Relaxed structures: Pnma MoO3(100) on P-1 CaGe2O5(100)

5 cells of MoO3(100) on 2 of CaGe2O5(100), with [011] along [010]; the film is strained by +2.9% and −1.1% in the plane and −0.4% along its normal. The learned potential PET-MAD placed the film on the substrate, for up to three pairs of terminations. DFT then relaxed up to 6 Å on each side of the interface, with the rest of the substrate held and the rest of the film rigid, and the same atoms of each slab alone.

The interface (16 Ca, 32 Ge, 30 Mo and 170 O atoms), relaxed in r2SCAN+rVV10:
248
Lattice="5.5257 0 0 1.9966 13.2537 0 0 0 56" pbc="T T F"
O 1.32 3.694 7.375
O 5.081 10.321 7.375
O 4.078 3.582 7.706
O 2.313 10.208 7.706
Ge 5.534 4.229 8.326
Ge 3.769 10.856 8.326
O 2.354 1.648 8.535
O 6.115 8.275 8.535
Ge 2.589 3.424 8.605
Ge 6.35 10.05 8.605
O 5.281 5.9 8.719
O 3.517 12.527 8.719
Ge 3.033 0.192 9.243
O 2.255 5.273 9.218
Ge 1.269 6.819 9.243
O 6.016 11.9 9.218
O 4.694 0.945 9.675
O 2.929 7.571 9.675
O 5.875 3.546 10.047
O 4.11 10.173 10.047
O 3.219 3.349 10.466
O 6.98 9.976 10.466
Ge 4.68 2.384 10.615
Ge 2.916 9.011 10.615
Ca 3.963 5.775 10.657
Ca 2.198 12.402 10.657
O 2.357 0.457 10.983
O 6.118 7.083 10.983
O 5.194 1.865 12.205
O 3.429 8.492 12.205
Ca 1.792 2.978 12.299
Ca 5.553 9.605 12.299
O 2.409 5.357 12.515
Ge 0.968 6.347 12.526
O 6.17 11.984 12.515
Ge 4.729 12.974 12.526
O 5.085 5.354 12.749
O 3.32 11.981 12.749
O 2.867 1.052 13.642
O 6.628 7.679 13.642
O 3.597 3.455 13.685
O 1.832 10.082 13.685
Ge 4.53 1.932 14.026
Ge 3.648 5.246 14.026
Ge 2.765 8.559 14.026
Ge 1.883 11.872 14.026
O 5.463 0.409 14.367
O 0.668 2.812 14.409
O 3.699 7.036 14.367
O 4.429 9.439 14.409
O 2.211 5.137 15.303
O 5.972 11.764 15.303
O 4.893 5.123 15.514
O 3.128 11.75 15.514
Ge 0.804 4.127 15.563
Ge 4.566 10.754 15.563
Ca 1.724 0.932 15.703
Ca 5.485 7.559 15.703
O 3.942 2.108 15.893
O 2.177 8.735 15.893
O 1.179 3.321 17.091
O 4.94 9.948 17.091
Ca 3.396 4.497 17.282
Ca 7.157 11.124 17.282
Ge 4.316 1.302 17.421
Ge 2.551 7.929 17.421
O 0.227 0.306 17.471
O 3.989 6.933 17.471
O 2.909 0.292 17.682
O 1.145 6.919 17.682
O 4.452 2.617 18.575
O 5.182 5.02 18.618
O 2.688 9.244 18.575
O 3.418 11.647 18.618
Ge 1.472 0.184 18.959
Ge 0.59 3.497 18.959
Ge 5.233 6.811 18.959
Ge 4.351 10.124 18.959
O 1.523 1.974 19.299
O 2.253 4.377 19.342
O 5.285 8.601 19.299
O 6.014 11.004 19.342
O 0.035 0.075 20.236
O 3.797 6.702 20.236
O 2.717 0.061 20.447
O 6.478 6.688 20.447
Ge 2.39 5.692 20.496
Ge 6.151 12.319 20.496
Ca 3.31 2.497 20.636
Ca 1.545 9.124 20.636
O 5.527 3.673 20.826
O 3.763 10.3 20.826
O 2.72 4.899 22.03
O 6.506 11.524 22.023
Ca 4.998 6.048 22.202
Ca 3.236 12.684 22.198
O 1.823 1.894 22.432
Ge 5.907 2.873 22.357
O 5.59 8.524 22.399
Ge 4.144 9.505 22.351
O 4.502 1.864 22.629
O 2.744 8.48 22.615
O 6.025 4.192 23.493
O 4.285 10.822 23.482
O 1.212 6.631 23.635
O 5.015 13.251 23.566
Ge 3.091 1.778 23.922
Ge 1.312 8.436 23.877
Ge 5.952 11.707 23.942
Ge 2.158 5.056 23.953
O 3.205 3.552 24.219
O 3.813 6.009 24.165
O 6.978 10.202 24.2
O 2.087 12.644 24.173
O 1.753 1.627 25.25
O 5.425 8.341 25.165
Ge 0.34 0.589 25.434
Ge 4.045 7.263 25.373
O 4.421 1.617 25.536
O 2.61 8.296 25.461
Ca 4.915 4.206 25.589
Ca 3.22 10.814 25.555
O 1.588 5.069 25.686
O 5.373 11.773 25.671
Ca 1.151 6.958 26.671
O 4.487 6.33 26.771
O 2.797 12.858 26.798
Ca 2.988 0.294 26.917
O 1.907 1.66 28.795
O 4.372 4.214 28.788
O 4.047 9.621 28.808
O 6.35 12.452 28.846
O 1.479 7.079 28.921
Mo 1.834 1.616 30.487
Mo 4.489 4.201 30.458
Mo 4.167 9.521 30.482
O 2.419 11.008 30.527
Mo 6.692 12.238 30.491
Mo 1.611 6.841 30.593
O 5.828 3.02 30.656
O 2.928 5.68 30.673
O 5.435 8.346 30.704
O 3.088 0.405 30.813
O 0.345 0.421 30.986
O 3.038 3.054 31.021
O 5.666 5.686 31.008
O 5.207 11.037 31.03
O 2.68 8.389 31.068
O 1.62 1.8 32.827
O 4.28 4.423 32.82
O 1.342 7.084 32.787
O 3.916 9.758 32.824
O 6.548 12.377 32.791
O 4.363 1.819 33.133
O 1.489 4.495 33.123
O 4.075 7.129 33.125
O 6.65 9.78 33.135
O 3.747 12.448 33.141
Mo 0.124 0.664 33.331
Mo 2.744 3.309 33.332
Mo 5.337 5.952 33.332
Mo 2.42 8.64 33.334
Mo 5.022 11.28 33.333
O 0.26 0.535 34.991
O 2.869 3.186 34.991
O 5.479 5.837 34.991
O 2.563 8.487 34.991
O 5.172 11.138 34.991
O 3.014 0.538 35.599
O 5.623 3.189 35.599
O 2.707 5.839 35.599
O 5.317 8.49 35.599
O 2.401 11.141 35.599
Mo 2.876 0.654 37.264
Mo 5.486 3.304 37.264
Mo 2.57 5.955 37.264
Mo 5.179 8.606 37.264
Mo 2.263 11.257 37.264
O 1.583 1.793 37.471
O 4.192 4.444 37.471
O 1.276 7.095 37.471
O 3.886 9.746 37.471
O 6.496 12.396 37.471
O 4.393 1.756 37.775
O 1.477 4.407 37.775
O 4.087 7.058 37.775
O 6.696 9.709 37.775
O 3.78 12.359 37.775
O 3.122 0.414 39.584
O 5.731 3.064 39.584
O 2.815 5.715 39.584
O 5.425 8.366 39.584
O 2.509 11.017 39.584
O 0.402 0.374 39.895
O 3.011 3.025 39.895
O 5.621 5.676 39.895
O 2.705 8.326 39.895
O 5.315 10.977 39.895
Mo 4.64 1.522 40.099
Mo 1.724 4.173 40.099
Mo 4.334 6.823 40.099
Mo 6.943 9.474 40.099
Mo 4.027 12.125 40.099
O 4.506 1.639 41.763
O 1.59 4.29 41.763
O 4.2 6.941 41.763
O 6.809 9.591 41.763
O 3.893 12.242 41.763
O 1.75 1.642 42.382
O 4.36 4.293 42.382
O 1.444 6.944 42.382
O 4.053 9.594 42.382
O 6.663 12.245 42.382
Mo 1.882 1.521 44.045
Mo 4.492 4.171 44.045
Mo 1.575 6.822 44.045
Mo 4.185 9.473 44.045
Mo 6.795 12.124 44.045
O 3.16 0.358 44.252
O 5.769 3.009 44.252
O 2.853 5.66 44.252
O 5.463 8.311 44.252
O 2.547 10.961 44.252
O 0.36 0.406 44.559
O 2.97 3.057 44.559
O 5.58 5.708 44.559
O 2.663 8.359 44.559
O 5.273 11.009 44.559
O 1.655 1.742 46.373
O 4.264 4.393 46.373
O 1.348 7.043 46.373
O 3.958 9.694 46.373
O 6.567 12.345 46.373
O 4.38 1.796 46.699
O 1.464 4.446 46.699
O 4.074 7.097 46.699
O 6.683 9.748 46.699
O 3.767 12.398 46.699
Mo 0.134 0.628 46.898
Mo 2.743 3.279 46.898
Mo 5.353 5.929 46.898
Mo 2.437 8.58 46.898
Mo 5.046 11.231 46.898
O 0.274 0.491 48.552
O 2.883 3.142 48.552
O 5.493 5.793 48.552
O 2.577 8.444 48.552
O 5.187 11.095 48.552

The strained slab of Pnma MoO3(100) alone (30 Mo and 90 O atoms), relaxed in r2SCAN+rVV10:
120
Lattice="5.5257 0 0 1.9966 13.2537 0 0 0 33.6" pbc="T T F"
O 1.754 1.679 7.005
O 4.361 4.335 7.007
O 1.448 6.984 7.006
O 4.057 9.636 7.005
O 6.664 12.289 7.005
Mo 1.886 1.555 8.661
Mo 4.496 4.205 8.662
Mo 1.579 6.856 8.662
Mo 4.189 9.508 8.661
Mo 6.799 12.159 8.66
O 3.163 0.386 8.865
O 5.771 3.034 8.868
O 2.856 5.687 8.862
O 5.467 8.34 8.867
O 2.551 10.991 8.864
O 0.364 0.441 9.178
O 2.975 3.09 9.18
O 5.585 5.74 9.18
O 2.667 8.393 9.178
O 5.278 11.044 9.178
O 1.644 1.788 10.987
O 4.254 4.438 10.989
O 1.339 7.087 10.989
O 3.947 9.74 10.989
O 6.556 12.392 10.987
O 4.371 1.839 11.291
O 1.455 4.49 11.293
O 4.063 7.138 11.296
O 6.674 9.79 11.296
O 3.76 12.444 11.294
Mo 0.12 0.675 11.5
Mo 2.729 3.325 11.501
Mo 5.339 5.975 11.501
Mo 2.423 8.626 11.501
Mo 5.033 11.278 11.5
O 0.257 0.545 13.16
O 2.867 3.196 13.16
O 5.476 5.846 13.16
O 2.56 8.497 13.16
O 5.17 11.148 13.16
O 3.011 0.548 13.767
O 5.621 3.199 13.767
O 2.705 5.849 13.767
O 5.314 8.5 13.767
O 2.398 11.151 13.767
Mo 2.874 0.664 15.432
Mo 5.483 3.314 15.432
Mo 2.567 5.965 15.432
Mo 5.177 8.616 15.432
Mo 2.261 11.267 15.432
O 1.58 1.803 15.639
O 4.19 4.454 15.639
O 1.274 7.105 15.639
O 3.883 9.756 15.639
O 6.493 12.406 15.639
O 4.391 1.766 15.944
O 1.475 4.417 15.944
O 4.084 7.068 15.944
O 6.694 9.719 15.944
O 3.778 12.369 15.944
O 3.119 0.423 17.753
O 5.729 3.074 17.753
O 2.813 5.725 17.753
O 5.422 8.376 17.753
O 2.506 11.027 17.753
O 0.399 0.384 18.064
O 3.009 3.035 18.064
O 5.619 5.686 18.064
O 2.702 8.337 18.064
O 5.312 10.987 18.064
Mo 4.638 1.532 18.267
Mo 1.722 4.183 18.267
Mo 4.331 6.833 18.267
Mo 6.941 9.484 18.267
Mo 4.025 12.135 18.267
O 4.504 1.649 19.932
O 1.588 4.3 19.932
O 4.197 6.951 19.932
O 6.807 9.601 19.932
O 3.891 12.252 19.932
O 1.748 1.652 20.551
O 4.357 4.303 20.551
O 1.441 6.954 20.551
O 4.051 9.604 20.551
O 6.66 12.255 20.551
Mo 1.879 1.531 22.213
Mo 4.489 4.181 22.213
Mo 1.573 6.832 22.213
Mo 4.183 9.483 22.213
Mo 6.792 12.134 22.213
O 3.157 0.368 22.42
O 5.767 3.019 22.42
O 2.851 5.67 22.42
O 5.46 8.32 22.42
O 2.544 10.971 22.42
O 0.358 0.416 22.728
O 2.967 3.067 22.728
O 5.577 5.718 22.728
O 2.661 8.369 22.728
O 5.271 11.02 22.728
O 1.652 1.752 24.542
O 4.262 4.403 24.542
O 1.346 7.054 24.542
O 3.955 9.704 24.542
O 6.565 12.355 24.542
O 4.378 1.806 24.867
O 1.462 4.456 24.867
O 4.071 7.107 24.867
O 6.681 9.758 24.867
O 3.765 12.408 24.867
Mo 0.131 0.638 25.066
Mo 2.741 3.289 25.066
Mo 5.35 5.939 25.066
Mo 2.434 8.59 25.066
Mo 5.044 11.241 25.066
O 0.271 0.501 26.721
O 2.881 3.152 26.721
O 5.49 5.803 26.721
O 2.574 8.454 26.721
O 5.184 11.104 26.721

The interface (16 Ca, 32 Ge, 30 Mo and 170 O atoms), relaxed in r2SCAN+rVV10:
248
Lattice="5.5257 0 0 1.9966 13.2537 0 0 0 56" pbc="T T F"
O 2.438 0.923 7.423
O 6.199 7.55 7.423
Ca 1.863 2.8 8.492
Ca 5.625 9.427 8.492
O 2.4 5.212 8.588
Ge 1 6.35 8.585
O 6.162 11.839 8.588
Ge 4.761 12.977 8.585
O 5.276 5.152 8.918
O 3.511 11.779 8.918
O 3.744 3.255 9.624
O 1.979 9.882 9.624
Ge 3.724 5.146 9.915
Ge 1.96 11.773 9.915
O 2.982 0.825 10.011
O 1.218 7.451 10.011
O 5.556 0.379 10.233
O 3.791 7.006 10.233
Ge 4.48 1.817 10.385
Ge 2.716 8.444 10.385
O 0.679 2.688 10.582
O 4.44 9.315 10.582
O 2.352 4.961 11.357
O 6.113 11.588 11.357
O 4.921 5.053 11.602
O 3.157 11.68 11.602
Ge 0.857 4.089 11.652
Ge 4.618 10.716 11.652
Ca 1.682 0.788 11.823
Ca 5.443 7.415 11.823
O 3.935 2.134 12.091
O 2.17 8.761 12.091
O 1.179 3.321 13.244
O 4.94 9.948 13.244
Ca 3.396 4.497 13.434
Ca 7.157 11.124 13.434
O 0.227 0.306 13.623
Ge 4.316 1.302 13.574
O 3.989 6.933 13.623
Ge 2.551 7.929 13.574
O 2.909 0.292 13.835
O 1.145 6.919 13.835
O 4.452 2.617 14.728
O 2.688 9.244 14.728
O 5.182 5.02 14.771
O 3.418 11.647 14.771
Ge 1.472 0.184 15.111
Ge 0.59 3.497 15.111
Ge 5.233 6.811 15.111
Ge 4.351 10.124 15.111
O 1.523 1.974 15.452
O 2.253 4.377 15.495
O 5.285 8.601 15.452
O 6.014 11.004 15.495
O 0.035 0.075 16.388
O 3.797 6.702 16.388
O 2.717 0.061 16.599
Ge 2.39 5.692 16.649
O 6.478 6.688 16.599
Ge 6.151 12.319 16.649
Ca 3.31 2.497 16.788
Ca 1.545 9.124 16.788
O 5.527 3.673 16.979
O 3.763 10.3 16.979
O 2.764 4.886 18.177
O 6.525 11.513 18.177
Ca 4.982 6.062 18.367
Ca 3.217 12.689 18.367
Ge 5.901 2.867 18.507
Ge 4.137 9.494 18.507
O 1.813 1.871 18.556
O 5.574 8.498 18.556
O 4.495 1.857 18.767
O 2.73 8.484 18.767
O 6.038 4.182 19.661
O 1.242 6.585 19.703
O 4.273 10.809 19.661
O 5.003 13.212 19.703
Ge 3.058 1.748 20.044
Ge 2.176 5.062 20.044
Ge 1.293 8.375 20.044
Ge 5.937 11.689 20.044
O 3.109 3.539 20.385
O 3.839 5.942 20.428
O 6.87 10.166 20.385
O 2.074 12.569 20.428
O 1.621 1.64 21.321
O 5.382 8.267 21.321
O 4.303 1.626 21.532
O 2.538 8.253 21.532
Ge 0.214 0.63 21.582
Ge 3.975 7.257 21.582
Ca 4.895 4.062 21.721
Ca 3.131 10.689 21.721
O 1.589 5.199 21.942
O 5.35 11.814 21.929
O 4.354 6.427 23.07
O 2.599 13.04 23.061
Ca 2.858 1.101 23.331
Ca 6.613 7.705 23.337
O 3.395 3.471 23.521
Ge 1.93 4.424 23.521
Ge 5.662 11.051 23.513
O 1.601 10.085 23.564
O 5.961 3.544 23.799
O 4.167 10.182 23.793
O 2.09 5.82 24.602
O 5.848 12.456 24.571
Ge 0.058 0.071 24.774
Ge 3.806 6.698 24.785
O 4.518 1.509 24.905
O 2.728 8.136 24.931
O 1.564 1.05 25.173
Ge 4.605 3.364 25.212
O 5.313 7.685 25.189
Ge 2.767 10.005 25.22
O 4.584 5.256 25.499
O 2.784 11.888 25.523
O 3.035 3.361 26.143
O 6.75 9.992 26.231
O 4.069 9.947 26.535
Ge 1.805 2.187 26.56
O 5.902 3.285 26.568
Ge 5.469 8.843 26.572
Ca 6.365 5.74 26.732
Ca 4.685 12.337 26.682
O 2.196 1.03 27.763
O 5.7 7.703 27.825
O 5.335 0.272 28.803
O 2.526 3.566 28.847
O 2.466 8.517 28.778
O 4.996 11.228 28.833
O 5.259 5.394 28.899
Mo 5.337 0.617 30.435
Mo 2.191 8.561 30.413
Mo 2.443 3.299 30.492
Mo 5.104 5.869 30.508
Mo 4.763 11.227 30.507
O 4.078 1.815 30.574
O 3.815 7.032 30.555
O 6.453 9.745 30.607
O 3.46 12.353 30.691
O 1.357 1.719 30.872
O 1.17 4.399 30.917
O 1.09 7.008 30.925
O 3.726 9.665 30.988
O 3.969 4.377 31.093
O 6.254 12.348 31.055
O 0.074 0.396 32.77
O 2.718 2.991 32.814
O 5.3 5.705 32.786
O 2.415 8.319 32.769
O 5.018 10.969 32.781
O 2.867 0.303 33.101
O 5.518 2.979 33.103
O 2.576 5.62 33.115
O 5.211 8.282 33.095
O 2.292 10.933 33.097
Mo 1.61 1.484 33.305
Mo 4.231 4.129 33.301
Mo 1.317 6.798 33.303
Mo 3.925 9.434 33.301
Mo 6.54 12.095 33.299
O 1.48 1.621 34.961
O 4.09 4.271 34.961
O 1.173 6.922 34.961
O 3.783 9.573 34.961
O 6.393 12.224 34.961
O 4.252 1.618 35.569
O 1.336 4.269 35.569
O 3.945 6.919 35.569
O 6.555 9.57 35.569
O 3.639 12.221 35.569
Mo 4.389 1.502 37.234
Mo 1.473 4.153 37.234
Mo 4.082 6.804 37.234
Mo 6.692 9.454 37.234
Mo 3.776 12.105 37.234
O 0.157 0.362 37.441
O 2.766 3.013 37.441
O 5.376 5.664 37.441
O 2.46 8.315 37.441
O 5.069 10.965 37.441
O 2.872 0.399 37.745
O 5.482 3.05 37.745
O 2.566 5.701 37.745
O 5.175 8.352 37.745
O 2.259 11.002 37.745
O 4.144 1.742 39.554
O 1.228 4.393 39.554
O 3.837 7.044 39.554
O 6.447 9.694 39.554
O 3.531 12.345 39.554
O 1.338 1.781 39.865
O 3.947 4.432 39.865
O 6.557 7.083 39.865
O 3.641 9.734 39.865
O 6.251 12.384 39.865
Mo 2.625 0.634 40.069
Mo 5.235 3.284 40.069
Mo 2.319 5.935 40.069
Mo 4.928 8.586 40.069
Mo 2.012 11.237 40.069
O 2.759 0.516 41.733
O 5.369 3.167 41.733
O 2.453 5.818 41.733
O 5.062 8.469 41.733
O 2.146 11.12 41.733
O 5.515 0.514 42.352
O 2.599 3.164 42.352
O 5.209 5.815 42.352
O 2.293 8.466 42.352
O 4.902 11.117 42.352
Mo 5.383 0.635 44.015
Mo 2.467 3.286 44.015
Mo 5.077 5.937 44.015
Mo 2.161 8.587 44.015
Mo 4.77 11.238 44.015
O 4.106 1.797 44.222
O 1.19 4.448 44.222
O 3.799 7.099 44.222
O 6.409 9.75 44.222
O 3.493 12.4 44.222
O 1.379 1.749 44.529
O 3.989 4.4 44.529
O 1.073 7.051 44.529
O 3.682 9.701 44.529
O 6.292 12.352 44.529
O 0.085 0.414 46.343
O 2.695 3.064 46.343
O 5.304 5.715 46.343
O 2.388 8.366 46.343
O 4.998 11.017 46.343
O 2.885 0.36 46.669
O 5.495 3.011 46.669
O 2.579 5.662 46.669
O 5.188 8.312 46.669
O 2.272 10.963 46.669
Mo 1.606 1.528 46.868
Mo 4.215 4.179 46.868
Mo 1.299 6.829 46.868
Mo 3.909 9.48 46.868
Mo 6.519 12.131 46.868
O 1.466 1.664 48.522
O 4.075 4.315 48.522
O 1.159 6.966 48.522
O 3.769 9.616 48.522
O 6.379 12.267 48.522

The interface (16 Ca, 32 Ge, 30 Mo and 170 O atoms), relaxed in r2SCAN+rVV10:
248
Lattice="5.5257 0 0 1.9966 13.2537 0 0 0 56" pbc="T T F"
O 2.214 0.672 7.607
O 5.975 7.299 7.607
Ca 5.507 0.134 7.764
Ca 3.743 6.761 7.764
O 5.12 1.965 8.752
O 3.355 8.592 8.752
Ca 1.774 2.798 8.946
O 2.293 5.335 8.938
Ca 5.535 9.425 8.946
O 6.054 11.962 8.938
Ge 6.39 6.372 9.035
Ge 4.625 12.999 9.035
O 4.978 5.337 9.231
O 3.213 11.964 9.231
O 2.874 0.999 10.243
O 6.635 7.626 10.243
O 3.487 3.451 10.298
O 1.722 10.078 10.298
Ge 4.547 1.946 10.493
Ge 2.782 8.573 10.493
Ge 3.623 5.213 10.595
Ge 1.858 11.839 10.595
O 5.477 0.376 10.835
O 3.713 7.002 10.835
O 0.674 2.813 10.987
O 4.435 9.44 10.987
O 2.181 5.176 11.855
O 5.942 11.803 11.855
Ge 0.803 4.128 12.125
O 4.883 5.106 12.056
Ge 4.564 10.755 12.125
O 3.119 11.733 12.056
Ca 1.718 0.933 12.255
Ca 5.479 7.56 12.255
O 3.966 2.084 12.436
O 2.202 8.711 12.436
O 1.179 3.321 13.642
O 4.94 9.948 13.642
Ca 3.396 4.497 13.832
Ca 7.157 11.124 13.832
O 0.227 0.306 14.021
Ge 4.316 1.302 13.971
O 3.989 6.933 14.021
Ge 2.551 7.929 13.971
O 2.909 0.292 14.232
O 1.145 6.919 14.232
O 4.452 2.617 15.126
O 2.688 9.244 15.126
O 5.182 5.02 15.168
O 3.418 11.647 15.168
Ge 1.472 0.184 15.509
Ge 0.59 3.497 15.509
Ge 5.233 6.811 15.509
Ge 4.351 10.124 15.509
O 1.523 1.974 15.85
O 5.285 8.601 15.85
O 2.253 4.377 15.892
O 6.014 11.004 15.892
O 0.035 0.075 16.786
O 3.797 6.702 16.786
O 2.717 0.061 16.997
Ge 2.39 5.692 17.046
O 6.478 6.688 16.997
Ge 6.151 12.319 17.046
Ca 3.31 2.497 17.186
Ca 1.545 9.124 17.186
O 5.527 3.673 17.376
O 3.763 10.3 17.376
O 2.764 4.886 18.575
O 6.525 11.513 18.575
Ca 4.982 6.062 18.765
Ca 3.217 12.689 18.765
Ge 5.901 2.867 18.904
Ge 4.137 9.494 18.904
O 1.813 1.871 18.954
O 5.574 8.498 18.954
O 4.495 1.857 19.165
O 2.73 8.484 19.165
O 6.038 4.182 20.058
O 1.242 6.585 20.101
O 4.273 10.809 20.058
O 5.003 13.212 20.101
Ge 3.058 1.748 20.442
Ge 2.176 5.062 20.442
Ge 1.293 8.375 20.442
Ge 5.937 11.689 20.442
O 3.109 3.539 20.783
O 3.839 5.942 20.825
O 6.87 10.166 20.783
O 2.074 12.569 20.825
O 1.617 1.677 21.696
O 5.367 8.321 21.693
Ge 0.228 0.661 21.941
Ge 3.977 7.293 21.901
O 2.53 8.27 21.936
O 4.291 1.613 21.956
Ca 3.149 10.63 22.141
Ca 4.9 4.051 22.164
O 1.544 5.19 22.293
O 5.262 11.756 22.258
O 4.368 6.536 23.425
O 2.655 13.216 23.51
Ca 6.552 7.68 23.737
Ca 2.757 1.253 23.832
Ge 5.773 11.244 23.84
O 3.402 3.554 23.894
Ge 1.931 4.513 23.897
O 1.681 10.234 23.954
O 0.562 3.484 24.276
O 4.54 10.119 24.42
O 5.824 12.669 24.794
O 2.068 5.951 24.862
O 2.709 8.29 25.146
Ge 5.505 0.156 25.237
Ge 3.725 6.719 25.153
O 4.5 1.659 25.279
Ge 4.524 3.52 25.574
O 4.593 5.304 25.743
O 5.216 7.686 25.688
Ge 2.35 10.122 25.756
O 1.512 1.059 25.878
O 2.628 11.906 25.904
Ge 4.929 9.346 26.063
O 2.916 3.538 26.502
Ge 1.551 2.562 26.739
O 6.381 10.011 26.689
O 3.569 9.752 27.033
O 5.577 3.298 27.088
O 5.136 0.171 28.617
O 2.077 2.345 28.631
O 4.83 5.653 28.566
O 1.832 7.948 28.559
O 4.686 11.188 28.657
Mo 4.657 5.623 30.213
Mo 1.744 8.234 30.193
Mo 4.995 0.258 30.276
Mo 2.078 2.872 30.281
O 0.833 4.062 30.304
O 5.978 9.405 30.344
Mo 4.378 10.935 30.261
O 3.719 1.423 30.512
O 3.352 6.739 30.486
O 3.073 12.065 30.546
O 3.585 4.016 30.644
O 3.265 9.355 30.637
O 6.168 6.698 30.793
O 0.963 1.386 30.86
O 5.921 12.006 30.86
O 2.289 2.721 32.495
O 5.234 0.033 32.628
O 4.912 5.325 32.553
O 1.975 8.011 32.554
O 4.604 10.632 32.567
O 2.511 0.001 32.895
O 5.084 2.645 32.878
O 2.18 5.304 32.858
O 4.768 7.932 32.869
O 1.888 10.578 32.878
Mo 1.218 1.141 33.08
Mo 3.825 3.82 33.078
Mo 6.43 6.47 33.07
Mo 3.505 9.11 33.079
Mo 6.138 11.743 33.082
O 1.073 1.289 34.738
O 3.682 3.94 34.738
O 6.292 6.591 34.738
O 3.376 9.241 34.738
O 5.986 11.892 34.738
O 3.845 1.286 35.345
O 0.928 3.937 35.345
O 3.538 6.588 35.345
O 6.148 9.238 35.345
O 3.232 11.889 35.345
Mo 3.982 1.17 37.01
Mo 1.066 3.821 37.01
Mo 3.675 6.472 37.01
Mo 6.285 9.123 37.01
Mo 3.369 11.773 37.01
O 5.275 0.031 37.217
O 2.359 2.681 37.217
O 4.969 5.332 37.217
O 2.053 7.983 37.217
O 4.662 10.634 37.217
O 2.465 0.068 37.521
O 5.075 2.718 37.521
O 2.159 5.369 37.521
O 4.768 8.02 37.521
O 1.852 10.671 37.521
O 3.736 1.411 39.33
O 0.82 4.061 39.33
O 3.43 6.712 39.33
O 6.04 9.363 39.33
O 3.124 12.014 39.33
O 0.931 1.45 39.641
O 3.54 4.1 39.641
O 6.15 6.751 39.641
O 3.234 9.402 39.641
O 5.843 12.053 39.641
Mo 2.218 0.302 39.845
Mo 4.828 2.953 39.845
Mo 1.912 5.604 39.845
Mo 4.521 8.254 39.845
Mo 7.131 10.905 39.845
O 2.352 0.185 41.509
O 4.962 2.836 41.509
O 2.046 5.486 41.509
O 4.655 8.137 41.509
O 1.739 10.788 41.509
O 5.108 0.182 42.128
O 2.192 2.833 42.128
O 4.801 5.484 42.128
O 1.885 8.134 42.128
O 4.495 10.785 42.128
Mo 4.976 0.303 43.791
Mo 2.06 2.954 43.791
Mo 4.67 5.605 43.791
Mo 1.754 8.256 43.791
Mo 4.363 10.906 43.791
O 3.698 1.466 43.998
O 0.782 4.116 43.998
O 3.392 6.767 43.998
O 6.002 9.418 43.998
O 3.086 12.069 43.998
O 0.972 1.417 44.306
O 3.582 4.068 44.306
O 6.191 6.719 44.306
O 3.275 9.37 44.306
O 5.885 12.02 44.306
O 5.203 0.082 46.119
O 2.287 2.733 46.119
O 4.897 5.383 46.119
O 1.981 8.034 46.119
O 4.59 10.685 46.119
O 2.478 0.029 46.445
O 5.088 2.679 46.445
O 2.171 5.33 46.445
O 4.781 7.981 46.445
O 1.865 10.632 46.445
Mo 1.199 1.196 46.644
Mo 3.808 3.847 46.644
Mo 6.418 6.498 46.644
Mo 3.502 9.148 46.644
Mo 6.111 11.799 46.644
O 1.059 1.333 48.298
O 3.668 3.983 48.298
O 6.278 6.634 48.298
O 3.362 9.285 48.298
O 5.971 11.935 48.298
